Relaxed structures: P-3m1 Pr2O2Se(01-11) on Fd-3m Ge(100)

2 cells of Pr2O2Se(01-11) on 4 of Ge(100), with [2-1-10] along [011]; the film is strained by +1.4% and −0.7% in the plane and +0.1% along its normal. The learned potential PET-MAD placed the film on the substrate, for up to three pairs of terminations. DFT then relaxed up to 6 Å on each side of the interface, with the rest of the substrate held and the rest of the film rigid, and the same atoms of each slab alone.

The interface (64 Ge, 8 H, 24 O, 24 Pr and 12 Se atoms), relaxed in r2SCAN+rVV10:
132
Lattice="4.0008 0 0 0 16.0032 0 0 0 56" pbc="T T F"
H 1.194 2.016 7.516
H 2.812 2.007 7.521
H 1.194 6.016 7.516
H 2.812 6.008 7.521
H 1.194 10.017 7.516
H 2.812 10.009 7.521
H 1.194 14.018 7.516
H 2.812 14.01 7.521
Ge 0.005 2.009 8.461
Ge 0.005 6.01 8.461
Ge 0.005 10.011 8.461
Ge 0.005 14.011 8.461
Ge 0.003 0.008 9.838
Ge 0.003 4.009 9.838
Ge 0.003 8.01 9.838
Ge 0.003 12.011 9.838
Ge 2.004 0.005 11.247
Ge 2.004 4.005 11.247
Ge 2.004 8.006 11.247
Ge 2.004 12.007 11.247
Ge 2.001 2.005 12.668
Ge 2.001 6.005 12.668
Ge 2.001 10.006 12.668
Ge 2.001 14.007 12.668
Ge 0 2 14.085
Ge 0 6.001 14.085
Ge 0 10.002 14.085
Ge 0 14.003 14.085
Ge 0 0 15.499
Ge 0 4.001 15.499
Ge 0 8.002 15.499
Ge 0 12.002 15.499
Ge 2 0 16.914
Ge 2 4.001 16.914
Ge 2 8.002 16.914
Ge 2 12.002 16.914
Ge 2 2 18.328
Ge 2 6.001 18.328
Ge 2 10.002 18.328
Ge 2 14.003 18.328
Ge 0 2 19.743
Ge 0 6.001 19.743
Ge 0 10.002 19.743
Ge 0 14.003 19.743
Ge 0 0 21.157
Ge 0 4.001 21.157
Ge 0 8.002 21.157
Ge 0 12.002 21.157
Ge 2 0 22.572
Ge 2 4.001 22.572
Ge 2 8.002 22.572
Ge 2 12.002 22.572
Ge 2 2 23.986
Ge 2 6.001 23.986
Ge 2 10.002 23.986
Ge 2 14.003 23.986
Ge 0.012 1.986 25.406
Ge 3.973 6.021 25.413
Ge 3.989 9.988 25.406
Ge 0.027 14.023 25.413
Ge 3.839 3.998 26.779
Ge 0.161 12 26.779
Ge 0.18 0.008 26.875
Ge 3.82 8.009 26.874
Ge 1.808 4.01 28.201
Ge 2.192 12.012 28.2
Ge 2.224 0.049 28.339
Ge 1.776 8.05 28.338
Ge 2.622 2.136 29.63
Ge 2.377 5.98 29.598
Ge 1.377 10.138 29.629
Ge 1.622 13.981 29.598
O 1.196 5.356 31.201
O 2.801 13.358 31.201
Pr 3.213 4.282 31.904
Pr 0.784 12.284 31.903
Se 1.146 1.875 31.966
Se 2.852 9.877 31.965
Pr 0.995 7.51 32.145
Pr 3.002 15.512 32.145
O 3.069 6.471 33.003
O 0.928 14.473 33.003
O 3.07 3.799 34.256
O 0.926 11.8 34.256
Pr 1.059 2.724 35.012
Pr 2.936 10.726 35.012
Se 3.011 0.345 35.117
Se 0.984 8.346 35.117
Pr 3.032 5.971 35.306
Pr 0.965 13.972 35.306
O 1.038 4.886 36.078
O 2.959 12.888 36.078
O 0.995 2.251 37.364
O 2.995 10.253 37.364
Pr 2.996 1.143 38.143
Pr 0.995 9.145 38.143
Se 2.997 6.78 38.278
Se 0.997 14.782 38.278
Pr 1 4.41 38.416
Pr 3.001 12.411 38.416
O 3 3.303 39.198
O 0.999 11.304 39.198
O 2.995 0.689 40.496
O 0.995 8.69 40.496
Pr 2.996 7.582 41.274
Pr 0.995 15.584 41.274
Se 0.997 5.218 41.41
Se 2.997 13.219 41.41
Pr 3.001 2.847 41.548
Pr 1 10.849 41.548
O 0.999 1.74 42.329
O 3 9.742 42.329
O 2.995 7.128 43.627
O 0.995 15.129 43.627
Pr 0.994 6.033 44.386
Pr 2.994 14.035 44.386
Se 2.995 3.645 44.56
Se 0.995 11.647 44.56
Pr 0.997 1.278 44.739
Pr 2.997 9.28 44.739
O 2.998 0.181 45.511
O 0.998 8.183 45.511
O 0.997 5.516 46.69
O 2.997 13.517 46.69
Pr 2.994 4.479 47.481
Pr 0.994 12.48 47.481
Se 0.995 2.126 47.898
Pr 0.997 7.663 47.863
Se 2.996 10.127 47.898
Pr 2.997 15.664 47.863
O 2.998 6.584 48.422
O 0.998 14.586 48.422

The strained slab of P-3m1 Pr2O2Se(01-11) alone (24 O, 24 Pr and 12 Se atoms), relaxed in r2SCAN+rVV10:
60
Lattice="4.0008 0 0 0 16.0032 0 0 0 30.24" pbc="T T F"
O 0.991 5.501 6.597
O 2.992 13.502 6.597
Se 0.991 1.954 7.129
Se 2.992 9.955 7.129
Pr 2.992 4.438 7.175
Pr 0.992 12.44 7.175
Pr 0.991 7.612 7.555
Pr 2.992 15.614 7.555
O 2.992 6.574 8.326
O 0.991 14.576 8.326
O 2.992 3.878 9.49
O 0.992 11.879 9.49
Pr 0.991 2.787 10.24
Pr 2.992 10.788 10.24
Se 2.992 0.414 10.445
Se 0.991 8.416 10.445
Pr 2.992 6.027 10.606
Pr 0.992 14.029 10.606
O 0.992 4.94 11.342
O 2.993 12.942 11.342
O 0.989 2.322 12.64
O 2.99 10.324 12.64
Pr 2.99 1.214 13.419
Pr 0.99 9.216 13.419
Se 2.991 6.851 13.554
Se 0.991 14.853 13.554
Pr 0.995 4.481 13.693
Pr 2.995 12.482 13.693
O 2.994 3.374 14.474
O 0.994 11.375 14.474
O 2.99 0.76 15.772
O 0.989 8.761 15.772
Pr 2.99 7.653 16.55
Pr 0.99 15.655 16.55
Se 0.991 5.289 16.686
Se 2.991 13.29 16.686
Pr 2.995 2.918 16.824
Pr 0.995 10.92 16.824
O 0.994 1.811 17.605
O 2.994 9.813 17.605
O 2.99 7.199 18.903
O 0.989 15.2 18.903
Pr 0.988 6.104 19.663
Pr 2.989 14.106 19.663
Se 2.989 3.716 19.836
Se 0.989 11.718 19.836
Pr 0.991 1.349 20.015
Pr 2.991 9.351 20.015
O 2.993 0.252 20.787
O 0.992 8.254 20.787
O 0.991 5.587 21.966
O 2.992 13.588 21.966
Pr 2.988 4.55 22.757
Pr 0.988 12.551 22.757
Pr 0.991 7.734 23.139
Pr 2.991 15.735 23.139
Se 0.99 2.196 23.174
Se 2.99 10.198 23.174
O 2.993 6.655 23.698
O 0.992 14.657 23.698
